Relaxed structures from a DFT study of AlH2(acac) adsorbed on Al/Co-terminated CoAl(110)

They can include metastable forms and reference structures, such as a clean host or a free molecule. Learned potentials proposed many of the starting structures, and made any amorphous part.

A slab (Al33C5Co32H9O2), relaxed in rev-vdW-DF2 with the first 32 atoms held:
81
Lattice="9.8332 0 0 -3.2777 9.2708 0 0 0 25" pbc="T T F"
Al 0 0 6
Co 2.458 0 6
Al 4.917 0 6
Co 7.375 0 6
Co -0.819 2.318 6
Al 1.639 2.318 6
Co 4.097 2.318 6
Al 6.555 2.318 6
Al -1.639 4.635 6
Co 0.819 4.635 6
Al 3.278 4.635 6
Co 5.736 4.635 6
Co -2.458 6.953 6
Al 0 6.953 6
Co 2.458 6.953 6
Al 4.917 6.953 6
Co 0.819 1.159 8.007
Al 3.278 1.159 8.007
Co 5.736 1.159 8.007
Al 8.194 1.159 8.007
Al 0 3.477 8.007
Co 2.458 3.477 8.007
Al 4.917 3.477 8.007
Co 7.375 3.477 8.007
Co -0.819 5.794 8.007
Al 1.639 5.794 8.007
Co 4.097 5.794 8.007
Al 6.555 5.794 8.007
Al -1.639 8.112 8.007
Co 0.819 8.112 8.007
Al 3.278 8.112 8.007
Co 5.736 8.112 8.007
Co 7.355 0.01 10.009
Al 1.639 2.317 10.005
Co 4.112 2.302 10.007
Al 6.553 2.314 10.036
Co 8.997 2.333 10.001
Al -1.633 4.644 10.024
Co 0.814 4.638 9.994
Al 3.269 4.642 10.013
Co 5.754 4.627 9.998
Co -2.455 6.949 9.994
Al 0 6.954 10.023
Co 2.454 6.96 9.996
Al 4.915 6.954 10.005
Al -3.27 9.266 10.015
Co -0.812 9.269 9.996
Al 1.636 9.267 10.041
Co 0.846 1.166 11.933
Co 2.435 3.467 11.931
Co 4.096 5.822 11.932
Co 5.735 8.088 11.934
Al 8.262 1.119 12.042
Al 4.853 3.528 12.034
Co -0.812 5.804 11.952
Co 0.809 8.097 11.958
Al 3.268 1.169 12.123
Co 5.739 1.161 12.111
Al 0.013 3.462 12.112
Co 7.386 3.491 12.054
Al 1.649 5.785 12.143
Al 6.537 5.801 12.108
Al -1.651 8.118 12.144
Al 3.29 8.105 12.124
H 7.651 3.944 13.491
H 5.5 0.833 13.607
Al 6.56 2.352 13.958
O 5.533 3.317 15.132
O 7.759 1.837 15.242
H 5.163 5.917 15.675
H 0.417 2.5 15.965
C 6.097 4.055 16.037
C 8.149 2.683 16.145
C 7.392 3.805 16.519
C 5.284 5.212 16.517
C -0.35 2.397 16.752
H 4.273 4.869 16.781
H -0.314 1.35 17.087
H 7.802 4.477 17.27
H 5.746 5.73 17.364
H -0.112 3.069 17.584

A slab (Al33C5Co32H9O2), relaxed in rev-vdW-DF2 with the first 32 atoms held:
81
Lattice="9.8332 0 0 -3.2777 9.2708 0 0 0 25" pbc="T T F"
Al 0 0 6
Co 2.458 0 6
Al 4.917 0 6
Co 7.375 0 6
Co -0.819 2.318 6
Al 1.639 2.318 6
Co 4.097 2.318 6
Al 6.555 2.318 6
Al -1.639 4.635 6
Co 0.819 4.635 6
Al 3.278 4.635 6
Co 5.736 4.635 6
Co -2.458 6.953 6
Al 0 6.953 6
Co 2.458 6.953 6
Al 4.917 6.953 6
Co 0.819 1.159 8.007
Al 3.278 1.159 8.007
Co 5.736 1.159 8.007
Al 8.194 1.159 8.007
Al 0 3.477 8.007
Co 2.458 3.477 8.007
Al 4.917 3.477 8.007
Co 7.375 3.477 8.007
Co -0.819 5.794 8.007
Al 1.639 5.794 8.007
Co 4.097 5.794 8.007
Al 6.555 5.794 8.007
Al -1.639 8.112 8.007
Co 0.819 8.112 8.007
Al 3.278 8.112 8.007
Co 5.736 8.112 8.007
Co 2.462 0.003 9.985
Al 4.92 0.004 9.999
Co -0.818 2.317 10.001
Al 1.66 2.315 10.013
Co 4.106 2.328 9.996
Al 6.565 2.32 10.043
Al 3.285 4.641 9.995
Co 5.747 4.623 10
Co 0.823 4.659 10.045
Co 2.443 6.941 10.022
Co 7.378 6.941 9.99
Al -0.01 6.956 10.041
Al 4.902 6.953 10.015
Co 4.089 9.267 9.981
Al 6.549 9.263 9.991
Al -1.639 4.64 10.053
Co 0.836 1.099 11.908
Co 5.715 1.117 11.945
Co 5.725 8.138 11.927
Co 0.829 8.17 11.92
Al 0.047 3.398 11.978
Co 2.529 3.503 11.991
Co 4.06 5.757 11.955
Al 8.15 1.148 12.064
Al 3.275 1.196 12.15
Al 4.99 3.435 12.107
Co 7.417 3.546 12.088
Al 6.477 5.844 12.068
Co -0.911 5.878 12.108
Al -1.659 8.136 12.071
Al 3.288 8.092 12.146
Al 1.585 5.82 12.252
H 3.391 4.504 12.956
O -0.171 3.064 13.834
C 8.327 3.644 13.935
C -1.411 5.12 14.007
C -0.245 5.961 14.047
O 1.093 5.437 14.093
Al 1.552 3.628 14.21
H 7.541 5.579 14.475
H 0.436 7.961 14.56
H 7.499 1.907 14.932
C -0.302 7.213 14.893
H -1.301 7.675 14.873
C 7.582 2.991 15.084
H 6.567 3.402 15.174
H 2.129 3.208 15.629
H -0.062 6.943 15.938
H 8.125 3.174 16.032
